Relaxed point defects in BaTe2Sr2Be2O3 (R32)

Each is one defect in a periodic cell, named by the atoms that it adds and removes. Nearby atoms may have rearranged, and its site needn't be the most stable one. Unless it was free, the lattice is the bulk crystal's, which may come from another functional.

Ba in place of one O atom (Ba7Be12O17Sr12Te12, charge +2), loosely relaxed in r2SCAN:
60
Lattice="4.8897 -8.4692 0 2.4448 1.4115 11.4706 -9.7794 -8.4692 0" pbc="T T T"
Ba -4.878 -16.882 0.014
Ba -7.277 -12.666 0.013
Ba -2.502 -12.715 0.057
Ba -4.924 -8.442 0.118
Ba -0.073 -8.433 0.066
Ba -2.445 -4.193 0.282
Te 2.434 -7.024 2.047
Te -4.884 -11.286 2.097
Te -0.027 -11.248 2.129
Te -7.348 -7.032 2.113
Te -2.46 -7.043 2.131
Te 0.032 -2.77 2.218
Sr -4.901 -14.109 3.938
Sr -7.274 -9.81 3.945
Sr 2.407 -9.79 3.94
Sr 0.032 -5.659 3.917
Sr -2.473 -9.883 3.977
Sr -4.916 -5.634 3.975
Be 0.066 -2.751 5.234
Be -4.846 -11.306 5.633
Be 0.003 -11.307 5.648
O -5.428 -9.869 5.648
Be -0.053 -8.471 5.646
O 3.972 -7.305 5.632
O -0.93 -7.227 5.58
Be -2.458 -7.015 5.59
Be 2.461 -7.036 5.627
O -3.067 -14.106 5.687
O -0.888 -12.552 5.71
O -5.779 -12.527 5.712
O -3.319 -11.454 5.719
O 1.553 -11.411 5.71
Be 4.897 -8.542 5.698
Be -4.842 -8.442 5.699
O -3.333 -8.266 5.696
O 1.471 -8.23 5.717
Be -7.346 -7.041 5.661
O -3.035 -5.594 5.701
O 1.846 -5.62 5.73
Be -2.411 -4.182 5.707
O -0.861 -3.969 5.657
O 1.556 -2.932 5.693
Be -2.425 -12.705 5.752
O -0.602 -9.887 5.79
O -5.813 -7.247 5.759
Be 2.468 -4.196 5.752
O 1.53 0.172 5.758
Sr -6.998 -9.605 7.419
Sr 0.038 -5.991 7.395
Sr 4.914 -5.667 7.417
Sr -2.495 -9.884 7.487
Sr 1.905 -9.774 7.507
Sr -4.871 -5.64 7.469
Ba -0.026 -2.767 7.975
Te -2.439 -12.72 9.358
Te -2.499 -4.263 9.433
Te 2.496 -4.212 9.388
Te -4.824 -8.397 9.454
Te -0.138 -8.438 9.497
Te 4.81 -8.372 9.464

Ba in place of one O atom (Ba7Be12O17Sr12Te12, charge +4), loosely relaxed in r2SCAN:
60
Lattice="4.8897 -8.4692 0 2.4448 1.4115 11.4706 -9.7794 -8.4692 0" pbc="T T T"
Ba -7.233 -12.663 0.063
Ba -2.485 -12.675 0.112
Ba -4.984 -8.407 0.163
Ba -2.478 -4.244 0.246
Te 2.473 -7.116 1.994
Te -0.007 -11.215 2.11
Te -2.468 -7.086 2.076
Te -7.405 -7.004 2.124
Te -4.887 -11.269 2.159
Te 0.017 -2.827 2.383
Sr 0.037 -5.973 3.798
Sr 2.3 -9.811 3.906
Sr -4.91 -5.661 3.94
Sr -4.903 -14.113 3.964
Sr -2.447 -9.922 4.001
Sr -7.228 -9.73 3.955
Be 0.235 -3.292 4.803
O -0.88 -4.03 5.485
O 1.506 -2.934 5.534
Be 0.02 -11.356 5.638
Be -4.862 -11.282 5.581
O -0.924 -7.294 5.591
Be -2.455 -7.062 5.587
Be -2.422 -4.245 5.615
O -0.89 -12.579 5.671
O -5.826 -12.483 5.669
O 1.584 -11.446 5.687
O -5.436 -9.855 5.659
Be -0.022 -8.508 5.706
Be -4.829 -8.443 5.693
O -3.322 -8.308 5.692
O -5.791 -7.244 5.746
Be -7.312 -7.036 5.732
Be 2.446 -7.002 5.728
O -3.033 -5.644 5.677
O 1.776 -5.604 5.689
Be 2.442 -4.204 5.667
O -3.088 -14.131 5.777
Be -2.424 -12.731 5.767
O -3.348 -11.493 5.774
O 1.514 -8.255 5.774
O 3.963 -7.171 5.791
O -0.541 -9.931 5.886
O 1.562 0.145 5.885
Be 5.088 -7.943 6.326
Sr -0.008 -6.027 7.412
Sr -2.512 -9.874 7.512
Sr -6.894 -9.622 7.522
Sr -4.845 -5.656 7.463
Sr 4.944 -5.215 7.534
Sr 1.622 -9.894 7.634
Ba -0.06 -2.731 7.66
Te 4.748 -8.244 9.004
Te -2.363 -12.649 9.424
Te -2.416 -4.211 9.393
Te 2.393 -4.068 9.395
Te -4.803 -8.393 9.495
Te -0.229 -8.395 9.575
Ba -2.403 -15.465 11.442
Ba 2.377 -7.023 11.438

Ba in place of one O atom (Ba7Be12O17Sr12Te12, charge +3, atomic moments summing to 0.4 μB), loosely relaxed in r2SCAN:
60
Lattice="4.8897 -8.4692 0 2.4448 1.4115 11.4706 -9.7794 -8.4692 0" pbc="T T T"
Ba -4.871 -16.884 0.012
Ba -7.25 -12.673 0.038
Ba -0.06 -8.426 0.022
Ba -2.483 -12.703 0.071
Ba -4.939 -8.401 0.133
Ba -2.453 -4.192 0.225
Te 2.465 -7.071 2.046
Te -4.876 -11.261 2.107
Te -0.001 -11.232 2.132
Te -2.47 -7.052 2.105
Te -7.377 -7.015 2.123
Te 0.029 -2.796 2.363
Sr 0.025 -5.883 3.848
Sr -4.889 -14.058 3.94
Sr -2.455 -9.898 3.997
Sr -7.198 -9.764 3.958
Sr 2.344 -9.794 3.958
Sr -4.924 -5.65 3.969
Be 0.184 -3.141 4.866
O -0.879 -4.03 5.496
O 1.532 -2.943 5.549
Be -4.852 -11.297 5.649
O -0.94 -7.261 5.616
Be -2.468 -7.041 5.607
Be -2.424 -4.224 5.643
O -3.075 -14.111 5.721
O -0.883 -12.563 5.709
O -5.797 -12.511 5.708
O -3.327 -11.467 5.741
O 1.577 -11.428 5.723
Be 0.019 -11.33 5.664
O -5.437 -9.866 5.702
Be -0.044 -8.486 5.699
Be -4.841 -8.446 5.725
O -3.334 -8.292 5.708
O 3.958 -7.178 5.693
Be -7.336 -7.032 5.698
Be 2.437 -6.995 5.67
O -3.05 -5.623 5.689
O 1.789 -5.598 5.718
Be 2.46 -4.201 5.701
Be -2.421 -12.712 5.767
O -0.567 -9.908 5.847
O 1.484 -8.223 5.75
O -5.811 -7.252 5.775
O 1.538 0.162 5.803
Be 4.932 -8.29 5.85
Sr 0.016 -6.009 7.431
Sr -2.497 -9.888 7.505
Sr -6.955 -9.566 7.512
Sr -4.86 -5.635 7.476
Sr 4.918 -5.515 7.474
Sr 1.769 -9.8 7.593
Ba -0.057 -2.715 7.702
Te -2.408 -12.696 9.379
Te 4.799 -8.367 9.361
Te -2.427 -4.223 9.394
Te 2.426 -4.112 9.381
Te -4.798 -8.381 9.491
Te -0.185 -8.421 9.552

Ba in place of one O atom (Ba7Be12O17Sr12Te12, charge -1, atomic moments summing to 0.3 μB), loosely relaxed in r2SCAN:
60
Lattice="4.8897 -8.4692 0 2.4448 1.4115 11.4706 -9.7794 -8.4692 0" pbc="T T T"
Ba -2.503 -12.708 0.039
Ba -4.87 -8.374 0.037
Ba -2.467 -4.193 0.175
Te -4.909 -11.254 2.083
Te -0.037 -11.243 2.128
Te -7.355 -7.055 2.086
Te -2.444 -7.023 2.147
Te 2.406 -7.007 2.085
Te 0.002 -2.812 2.091
Sr -4.918 -14.124 3.919
Sr 2.472 -9.808 3.916
Sr -4.895 -5.606 3.944
Sr -7.362 -9.852 3.95
Sr -2.48 -9.852 3.954
Sr 0.001 -5.555 3.963
Be 0.047 -2.641 5.479
O -3.053 -14.095 5.632
Be -4.866 -11.294 5.635
Be 0.005 -11.266 5.645
O 3.975 -7.352 5.622
O -0.919 -7.195 5.639
Be 2.466 -7.061 5.608
Be -7.328 -7.038 5.616
Be -2.452 -6.994 5.627
Be -2.427 -12.685 5.714
O -5.777 -12.537 5.696
O -0.889 -12.523 5.702
O -3.333 -11.439 5.693
O 1.55 -11.372 5.707
O -5.464 -9.861 5.667
O -0.65 -9.863 5.716
Be 4.915 -8.605 5.726
Be -0.048 -8.46 5.659
Be -4.861 -8.44 5.7
O -8.226 -8.284 5.748
O -3.34 -8.252 5.713
O 1.479 -8.255 5.72
O -5.793 -7.214 5.681
O -3.034 -5.566 5.695
O 1.86 -5.634 5.691
Be 2.468 -4.204 5.793
Be -2.414 -4.144 5.786
O -0.865 -3.911 5.792
O 1.556 -2.937 5.791
Sr 4.956 -5.732 7.391
Sr -4.922 -5.643 7.447
Sr -2.479 -9.89 7.474
Sr 2.168 -9.76 7.522
Sr 0.142 -5.993 7.456
Sr 2.651 -1.227 7.451
Ba -0.014 -2.929 8.306
Te 2.705 -4.315 9.32
Te -2.465 -12.734 9.351
Te -4.834 -8.403 9.402
Te 4.825 -8.353 9.429
Te -2.739 -4.276 9.386
Te -0.11 -8.507 9.462
Ba -4.883 -11.235 11.463
Ba 7.305 -7.066 11.455
Ba 2.369 -7.013 11.469

Ba in place of one Te atom (Ba7Be12O18Sr12Te11, charge +2, atomic moments summing to 0.5 μB), loosely relaxed in r2SCAN:
60
Lattice="4.8897 -8.4692 0 2.4448 1.4115 11.4706 -9.7794 -8.4692 0" pbc="T T T"
Ba -2.505 -4.689 -0.001
Ba -0.519 -8.319 0.068
Ba -9.177 -8.195 0.107
Te 0.151 -11.203 1.901
Te 2.434 -7.133 1.913
Te -0.127 -2.745 1.865
Te -4.899 -11.332 2.036
Te -2.629 -7.094 2.228
Te -7.15 -6.911 2.179
Sr -4.892 -14.124 3.938
Sr -7.316 -9.856 3.941
Sr 0 -5.622 3.931
Sr -2.442 -9.932 4.009
Sr 2.457 -9.88 4.023
Sr -4.871 -5.554 4.048
Be -4.9 -11.285 5.64
O -0.897 -7.21 5.631
O 1.82 -5.644 5.627
O 1.535 -2.981 5.635
O -3.069 -14.114 5.681
O -5.809 -12.532 5.679
O -0.922 -12.508 5.741
O -3.373 -11.47 5.722
O 1.533 -11.457 5.731
Be 0 -11.274 5.715
O -5.518 -9.872 5.668
O -0.618 -9.869 5.704
Be -4.877 -8.459 5.728
Be 0.003 -8.458 5.726
O -8.237 -8.303 5.724
O -3.34 -8.319 5.71
O 1.543 -8.302 5.727
O -5.786 -7.211 5.708
O 3.984 -7.219 5.726
Be -7.32 -7.053 5.658
Be -2.438 -7.066 5.653
Be 2.446 -7.054 5.668
O -3.053 -5.648 5.748
Be 2.437 -4.233 5.691
O -0.909 -4.057 5.656
Be 0.002 -2.814 5.67
Be -2.451 -12.705 5.758
Be 4.899 -8.463 5.764
Be -2.44 -4.234 5.766
O -0.619 -1.404 5.789
Sr -2.457 -9.897 7.446
Sr -0.019 -5.67 7.385
Sr 4.905 -5.586 7.375
Sr 2.474 -1.437 7.402
Sr 2.411 -9.879 7.482
Sr -4.889 -5.674 7.455
Te -4.886 -8.517 9.325
Te -0.074 -8.472 9.307
Te -2.472 -4.28 9.335
Te 2.452 -4.335 9.33
Te -2.473 -12.763 9.366
Ba 4.943 -8.279 11.143
Ba 0.036 -11.231 11.394
Ba -2.496 -7.139 11.413
Ba 4.87 -2.844 11.389

Ba in place of one Te atom (Ba7Be12O18Sr12Te11, charge +4), loosely relaxed in r2SCAN:
60
Lattice="4.8897 -8.4692 0 2.4448 1.4115 11.4706 -9.7794 -8.4692 0" pbc="T T T"
Ba -9.518 -8.341 0.123
Ba -2.373 -4.484 0.199
Ba -0.25 -8.155 0.404
Te 0.019 -11.205 1.812
Te -4.845 -11.229 2.007
Te 2.516 -7.012 2.021
Te -0.021 -2.777 2
Te -7.22 -7.016 2.063
Te -2.564 -7.017 2.297
Sr 2.319 -9.863 3.63
Sr -4.818 -14.009 3.779
Sr -7.347 -9.878 3.915
Sr -2.464 -9.895 3.954
Sr -4.904 -5.61 3.964
Sr 0.118 -5.535 4.062
O 1.461 -11.624 5.188
Be -0.052 -11.354 5.396
O -5.836 -12.481 5.504
Be -4.896 -11.248 5.492
O -3.103 -14.128 5.58
O -0.954 -12.548 5.624
O -5.503 -9.851 5.583
O 1.655 -8.375 5.598
Be -7.352 -7.069 5.639
Be -2.385 -7.099 5.645
Be -2.447 -4.303 5.553
Be -2.465 -12.726 5.665
O -3.39 -11.489 5.725
O -0.505 -9.909 5.679
Be 0.09 -8.464 5.657
Be -4.86 -8.446 5.695
O -3.312 -8.337 5.711
O -5.81 -7.223 5.696
O -0.831 -7.233 5.686
O -3.02 -5.698 5.722
Be 2.434 -4.254 5.712
O 1.5 -3.02 5.719
O 1.896 -5.698 5.81
O -0.985 -3.912 5.824
O 1.486 0.16 5.785
Be 2.489 -7.117 5.966
Be 0.025 -2.781 6.087
Be 4.936 -8.495 6.249
O 3.927 -7.35 6.638
O -0.383 -1.424 6.832
Sr 2 -10.34 7.084
Sr 5.005 -5.176 7.306
Sr 2.602 -1.504 7.337
Sr -2.383 -9.901 7.423
Sr -4.866 -5.707 7.439
Sr -0.064 -5.627 7.49
Ba 3.749 -8.369 9.01
Te -4.896 -8.476 9.332
Te 0.335 -8.425 9.327
Te -2.391 -12.766 9.359
Te 2.517 -4.37 9.382
Te -2.33 -4.082 9.426
Ba -4.832 -11.254 11.418
Ba 0.01 -11.268 11.41
Ba -2.425 -7.052 11.411

Ba in place of one Te atom (Ba7Be12O18Sr12Te11, charge -2), loosely relaxed in r2SCAN:
60
Lattice="4.8897 -8.4692 0 2.4448 1.4115 11.4706 -9.7794 -8.4692 0" pbc="T T T"
Ba -0.38 -7.964 0.109
Ba -2.319 -4.592 0.07
Te -4.851 -11.278 2.028
Te 0.003 -11.225 1.988
Te 2.472 -7.121 1.952
Te -7.285 -7.041 2.045
Te 0.057 -2.86 2.049
Te -2.616 -7.075 2.384
Sr 2.463 -9.884 3.838
Sr -4.879 -14.109 3.916
Sr -7.31 -9.909 3.936
Sr 0.038 -5.651 3.943
Sr -2.468 -9.911 4
Sr -4.965 -5.568 3.99
O 1.542 -11.465 5.599
O -8.233 -8.304 5.621
O 1.542 -8.3 5.598
O 3.994 -7.217 5.61
Be -7.324 -7.06 5.65
Be 2.461 -7.056 5.614
Be 0.013 -2.824 5.621
O -0.623 -1.415 5.589
O -3.05 -14.11 5.672
O -5.784 -12.546 5.657
Be -4.89 -11.29 5.693
Be 0.011 -11.28 5.655
O -5.509 -9.876 5.699
O -0.605 -9.868 5.717
Be 4.898 -8.47 5.68
Be 0.009 -8.448 5.722
O -5.786 -7.218 5.733
O -0.897 -7.201 5.746
Be -2.441 -7.053 5.686
O -3.086 -5.645 5.742
O 1.834 -5.644 5.692
Be -2.438 -4.247 5.715
Be 2.461 -4.226 5.741
O -0.903 -4.074 5.687
O 1.546 -2.982 5.699
Be -2.447 -12.697 5.801
O -0.909 -12.514 5.766
O -3.353 -11.45 5.776
Be -4.872 -8.469 5.782
O -3.333 -8.317 5.787
Sr 2.452 -9.9 7.305
Sr -2.378 -9.875 7.506
Sr -4.865 -5.66 7.507
Sr 4.872 -5.696 7.458
Sr 0.046 -5.607 7.476
Sr 2.404 -1.342 7.474
Te 2.498 -4.136 9.232
Te -2.406 -12.713 9.339
Te -4.775 -8.469 9.347
Te -2.427 -4.166 9.319
Te 0.16 -8.48 9.375
Ba 4.188 -8.693 10.531
Ba 0.026 -11.289 11.434
Ba -7.176 -7.088 11.419
Ba -2.359 -7 11.402
Ba 4.885 -2.859 11.399

Ba in place of one Te atom (Ba7Be12O18Sr12Te11, charge -4), loosely relaxed in r2SCAN:
60
Lattice="4.8897 -8.4692 0 2.4448 1.4115 11.4706 -9.7794 -8.4692 0" pbc="T T T"
Ba 4.81 -8.529 0.014
Ba 0.009 -8.444 0.077
Ba -2.442 -4.285 0.099
Te -4.868 -11.285 2.04
Te -7.29 -7.064 2.04
Te 2.446 -6.959 2.133
Te 0.043 -2.88 2.145
Te -0.076 -11.33 2.174
Te -2.475 -7.074 2.196
Sr -4.854 -14.13 3.894
Sr -7.356 -9.901 3.908
Sr 2.443 -9.843 3.855
Sr -2.456 -9.869 3.966
Sr -4.916 -5.629 3.986
Sr 0.018 -5.634 3.991
O -5.793 -12.536 5.64
O 1.537 -11.45 5.645
Be -4.886 -11.29 5.643
O -8.236 -8.322 5.57
O 3.998 -7.194 5.603
O -0.653 -1.405 5.559
O -3.053 -14.111 5.669
O -3.351 -11.454 5.722
Be 0.002 -11.283 5.654
O -5.506 -9.878 5.664
O -0.625 -9.868 5.718
Be 4.888 -8.468 5.73
O 1.536 -8.297 5.659
O -5.8 -7.229 5.74
Be -7.344 -7.071 5.662
Be 2.462 -7.05 5.657
Be -2.445 -7.044 5.71
O -3.095 -5.641 5.744
Be 2.449 -4.223 5.742
O -0.914 -4.067 5.749
O 1.538 -2.977 5.702
Be -0.004 -2.805 5.657
Be -2.438 -12.701 5.768
O -0.902 -12.534 5.776
Be -4.881 -8.47 5.763
Be 0.005 -8.45 5.764
O -3.345 -8.304 5.754
O -0.908 -7.201 5.764
O 1.825 -5.638 5.753
Be -2.45 -4.233 5.755
Sr 2.44 -9.917 7.393
Sr -2.411 -9.879 7.503
Sr -4.939 -5.666 7.527
Sr 0.055 -5.587 7.527
Sr 4.872 -5.616 7.451
Sr 2.475 -1.37 7.469
Te 0.004 -8.464 9.328
Te -2.473 -4.253 9.343
Te 2.459 -4.205 9.338
Te -2.438 -12.66 9.363
Te -4.797 -8.472 9.36
Ba 4.778 -8.567 9.764
Ba 0.062 -11.266 11.417
Ba -2.385 -7.029 11.41
Ba 4.81 -2.842 11.401

Ba in place of one Te atom (Ba7Be12O18Sr12Te11, charge +3, atomic moments summing to 0.2 μB), loosely relaxed in r2SCAN:
60
Lattice="4.8897 -8.4692 0 2.4448 1.4115 11.4706 -9.7794 -8.4692 0" pbc="T T T"
Ba -9.696 -8.485 0.035
Ba -4.891 -8.54 0.021
Ba -7.24 -12.71 0.054
Ba -2.367 -12.743 0.079
Ba -2.431 -4.281 0.068
Ba -0.141 -8.383 0.48
Te -4.798 -11.315 2.127
Te 0.049 -11.292 2.111
Te -7.316 -7.121 2.074
Te 0.02 -2.842 2.058
Te 2.492 -7.08 2.182
Te -2.515 -7.021 2.174
Sr -4.852 -14.151 3.913
Sr -7.318 -9.911 3.93
Sr 2.531 -9.905 3.939
Sr -2.41 -9.881 4.023
Sr -4.918 -5.677 3.988
Sr 0.005 -5.609 3.982
O 1.515 -11.589 5.428
O -5.838 -12.48 5.549
Be -4.894 -11.254 5.522
Be -0.002 -11.337 5.514
O -3.007 -14.128 5.583
O -5.496 -9.863 5.636
Be -7.299 -7.085 5.649
Be -2.44 -4.328 5.601
Be -2.397 -12.719 5.653
O -0.9 -12.55 5.653
O -0.846 -7.256 5.726
Be -2.392 -7.121 5.682
Be 2.476 -7.029 5.658
O -3.027 -5.722 5.715
O 1.813 -5.647 5.728
Be 2.42 -4.223 5.707
O -0.937 -4.022 5.729
O 1.543 0.153 5.748
O -3.386 -11.53 5.823
O -0.509 -9.909 5.788
Be -4.842 -8.475 5.756
Be 0.088 -8.477 5.823
O -3.3 -8.363 5.765
O -5.769 -7.244 5.753
O 1.511 -2.975 5.751
Be -0.011 -2.779 5.768
Be 4.911 -8.439 5.858
O 1.645 -8.317 5.893
O 4.026 -7.141 5.995
O -0.655 -1.366 5.958
Sr -4.559 -13.496 7.299
Sr 2.162 -10.391 7.302
Sr -0.106 -5.6 7.444
Sr 2.545 -1.424 7.398
Sr -2.372 -9.903 7.513
Sr -4.848 -5.708 7.464
Ba 3.199 -7.485 8.446
Te -4.883 -8.537 9.378
Te 0.181 -8.479 9.434
Te 2.553 -4.347 9.394
Te -2.313 -12.717 9.46
Te -2.389 -4.295 9.454

Ba in place of one Te atom (Ba7Be12O18Sr12Te11, charge +1, atomic moments summing to 0.9 μB), loosely relaxed in r2SCAN:
60
Lattice="4.8897 -8.4692 0 2.4448 1.4115 11.4706 -9.7794 -8.4692 0" pbc="T T T"
Te 0.106 -11.222 1.948
Te 2.45 -7.145 1.948
Te -0.069 -2.772 1.928
Te -4.909 -11.341 2.042
Te -7.21 -6.948 2.143
Te -2.567 -7.132 2.216
Sr -7.322 -9.864 3.928
Sr 0.01 -5.626 3.928
Sr -4.898 -14.122 3.977
Sr -2.44 -9.945 3.983
Sr 2.455 -9.884 4.019
Sr -4.88 -5.575 4.008
O -0.898 -7.211 5.648
Be -2.44 -7.063 5.635
O 1.818 -5.644 5.647
O 1.539 -2.981 5.646
O -3.073 -14.114 5.712
O -5.803 -12.538 5.71
O -0.919 -12.518 5.707
O -3.367 -11.462 5.716
O 1.534 -11.454 5.736
Be -4.897 -11.288 5.656
Be 0 -11.28 5.697
O -5.522 -9.876 5.673
O -0.617 -9.871 5.694
Be -4.882 -8.464 5.721
Be 0.003 -8.46 5.731
O -8.242 -8.302 5.716
O -3.347 -8.312 5.689
O 1.543 -8.303 5.733
O -5.794 -7.217 5.694
Be -7.328 -7.051 5.663
Be 2.445 -7.053 5.688
O -3.058 -5.645 5.717
Be 2.442 -4.232 5.719
O -0.909 -4.058 5.664
Be 0.006 -2.816 5.674
Be -2.452 -12.702 5.762
Be 4.895 -8.462 5.771
O 3.982 -7.218 5.756
Be -2.442 -4.233 5.756
O -0.619 -1.406 5.786
Sr -2.451 -9.867 7.436
Sr -4.893 -5.661 7.437
Sr -0.024 -5.658 7.412
Sr 2.466 -1.415 7.424
Sr 2.42 -9.888 7.497
Sr 4.911 -5.606 7.456
Te -2.408 -12.646 9.328
Te -4.878 -8.498 9.316
Te -0.059 -8.454 9.302
Te -2.482 -4.294 9.327
Te 2.416 -4.23 9.276
Ba 4.923 -8.441 11.209
Ba 0.048 -11.221 11.404
Ba -2.48 -7.124 11.419
Ba 4.867 -2.853 11.38
Ba 2.033 -6.855 11.453
Ba -6.875 -6.766 11.462
Ba -0.053 -3.287 11.465

Ba in place of one Te atom (Ba7Be12O18Sr12Te11, charge -1, atomic moments summing to 0.4 μB), loosely relaxed in r2SCAN:
60
Lattice="4.8897 -8.4692 0 2.4448 1.4115 11.4706 -9.7794 -8.4692 0" pbc="T T T"
Ba -2.327 -4.733 0.042
Ba -0.391 -8.032 0.08
Te 2.46 -7.089 1.949
Te -4.873 -11.276 2.031
Te 0.029 -11.25 1.954
Te -0.038 -2.827 1.956
Te -7.267 -7.025 2.068
Te -2.574 -7.115 2.393
Sr 2.442 -9.871 3.83
Sr -4.875 -14.09 3.94
Sr -7.321 -9.887 3.96
Sr -2.463 -9.94 4.018
Sr -4.939 -5.573 4.022
Sr 0.034 -5.64 3.973
O 1.539 -11.464 5.594
O 1.542 -8.299 5.596
O 3.991 -7.217 5.62
Be 2.456 -7.054 5.621
Be 0.009 -2.817 5.619
O -0.623 -1.407 5.558
O -3.059 -14.108 5.695
O -5.786 -12.548 5.689
Be -4.896 -11.289 5.711
Be 0.009 -11.277 5.654
O -5.521 -9.876 5.713
O -0.603 -9.865 5.705
Be 4.891 -8.468 5.667
Be 0.01 -8.444 5.724
O -8.242 -8.296 5.682
O -5.79 -7.217 5.736
O -0.895 -7.198 5.75
Be -7.324 -7.052 5.667
Be -2.439 -7.056 5.684
O -3.077 -5.644 5.743
O 1.831 -5.643 5.7
Be -2.439 -4.243 5.715
Be 2.459 -4.228 5.749
O -0.905 -4.064 5.695
O 1.543 -2.983 5.677
Be -2.453 -12.694 5.808
O -0.917 -12.507 5.751
O -3.36 -11.449 5.778
Be -4.876 -8.469 5.783
O -3.338 -8.316 5.773
Sr 2.456 -9.903 7.306
Sr -2.382 -9.86 7.488
Sr -4.866 -5.65 7.476
Sr 4.879 -5.71 7.453
Sr 0.026 -5.614 7.486
Sr 2.413 -1.354 7.471
Te 2.551 -4.153 9.233
Te -2.41 -12.681 9.341
Te 0.144 -8.495 9.341
Te -2.463 -4.163 9.323
Te -4.784 -8.456 9.352
Ba 4.266 -8.781 10.542
Ba -4.885 -11.292 11.392
Ba 0.022 -11.258 11.425
Ba -7.125 -6.978 11.421
Ba -2.32 -7.011 11.4

Ba in place of one Te atom (Ba7Be12O18Sr12Te11, charge -3, atomic moments summing to 0.3 μB), relaxed in r2SCAN:
60
Lattice="4.8897 -8.4692 0 2.4448 1.4115 11.4706 -9.7794 -8.4692 0" pbc="T T T"
Ba -2.422 -4.306 0.123
Ba -0.111 -8.33 0.188
Te -4.871 -11.278 2.032
Te -7.305 -7.077 2.028
Te 2.469 -6.981 2.101
Te 0.068 -2.889 2.132
Te -0.089 -11.309 2.158
Te -2.503 -7.055 2.219
Sr 2.462 -9.852 3.826
Sr -4.849 -14.111 3.914
Sr -7.336 -9.895 3.942
Sr -2.473 -9.885 3.978
Sr -4.938 -5.626 3.994
Sr 0.023 -5.637 3.986
O -5.795 -12.531 5.644
O 1.536 -11.467 5.591
Be 0 -11.291 5.624
O -8.237 -8.321 5.608
O 1.539 -8.297 5.615
O 4.001 -7.194 5.584
Be 2.467 -7.051 5.636
O -0.648 -1.403 5.582
O -3.049 -14.113 5.68
O -3.349 -11.453 5.739
Be -4.884 -11.288 5.659
O -5.5 -9.876 5.684
O -0.61 -9.871 5.723
Be 0.01 -8.45 5.736
Be 4.887 -8.461 5.704
Be -7.338 -7.071 5.675
Be -2.441 -7.052 5.706
O -3.088 -5.649 5.739
O 1.827 -5.639 5.742
Be -2.446 -4.245 5.723
Be 2.45 -4.222 5.747
O -0.912 -4.067 5.737
O 1.536 -2.98 5.718
Be -0.002 -2.808 5.654
Be -2.438 -12.701 5.782
O -0.903 -12.533 5.779
Be -4.875 -8.468 5.777
O -3.338 -8.311 5.766
O -5.796 -7.228 5.751
O -0.903 -7.204 5.762
Sr 2.409 -9.945 7.316
Sr 4.873 -5.623 7.442
Sr -2.39 -9.879 7.5
Sr -4.915 -5.668 7.519
Sr 0.051 -5.594 7.516
Sr 2.464 -1.367 7.473
Te -2.458 -4.234 9.346
Te 2.446 -4.207 9.344
Te -2.415 -12.656 9.357
Te -4.768 -8.474 9.357
Te 0.104 -8.457 9.358
Ba 4.582 -8.56 9.801
Ba 0.042 -11.282 11.439
Ba -2.396 -7.026 11.423
Ba 4.842 -2.849 11.401
Ba 2.417 1.341 11.441

Sr in place of one O atom (Ba6Be12O17Sr13Te12, charge +2), relaxed in r2SCAN:
60
Lattice="4.8897 -8.4692 0 2.4448 1.4115 11.4706 -9.7794 -8.4692 0" pbc="T T T"
Te -0.134 -11.407 2.004
Te -4.849 -11.233 1.979
Te -7.379 -7.121 2.109
Te -2.389 -7.041 2.107
Te 2.467 -7.032 2.124
Te -0.055 -2.766 2.094
Sr 4.849 -8.451 3.604
Sr -4.736 -13.69 3.999
Sr 1.961 -10.054 3.963
Sr -2.45 -9.871 3.967
Sr -4.856 -5.695 4.023
Sr -7.037 -10.101 4.095
Sr -0.006 -5.597 4.069
O -3.341 -11.532 5.686
O -0.606 -9.91 5.677
O 1.551 -8.37 5.721
O 4.031 -7.375 5.73
Be -7.339 -7.119 5.707
Be -2.406 -7.066 5.716
Be 2.479 -7.136 5.709
O 1.52 -3.031 5.743
O 1.536 0.064 5.707
O -3.092 -14.178 5.76
Be -2.433 -12.776 5.839
O -0.915 -12.605 5.8
O 1.486 -11.51 5.803
Be -0.048 -11.352 5.764
Be -4.84 -11.291 5.828
Be 0.009 -8.483 5.798
O -3.323 -8.306 5.75
O -5.802 -7.258 5.75
O -0.872 -7.225 5.772
O -3.033 -5.661 5.755
O 1.883 -5.709 5.809
Be 2.427 -4.275 5.843
Be -2.439 -4.246 5.847
O -0.917 -3.993 5.817
O 3.957 -4.015 5.777
Be -0.003 -2.749 5.762
O -5.434 -9.891 5.892
Be -4.85 -8.461 5.858
Be 4.937 -8.593 6.196
Sr 2.361 -9.956 7.535
Sr -2.431 -9.882 7.471
Sr -4.856 -5.68 7.51
Sr 4.823 -5.662 7.49
Sr -0.001 -5.647 7.54
Sr 2.477 -1.498 7.552
Te 4.853 -8.503 9.236
Te -2.511 -12.71 9.303
Te -4.864 -8.494 9.379
Te -0.01 -8.498 9.368
Te -2.457 -4.26 9.391
Te 2.446 -4.266 9.428
Ba -7.353 -7.067 11.211
Ba -4.9 -11.273 11.444
Ba -0.048 -11.345 11.368
Ba -2.402 -7.016 11.434
Ba 2.412 -7.098 11.458
Ba -0.04 -2.858 11.452
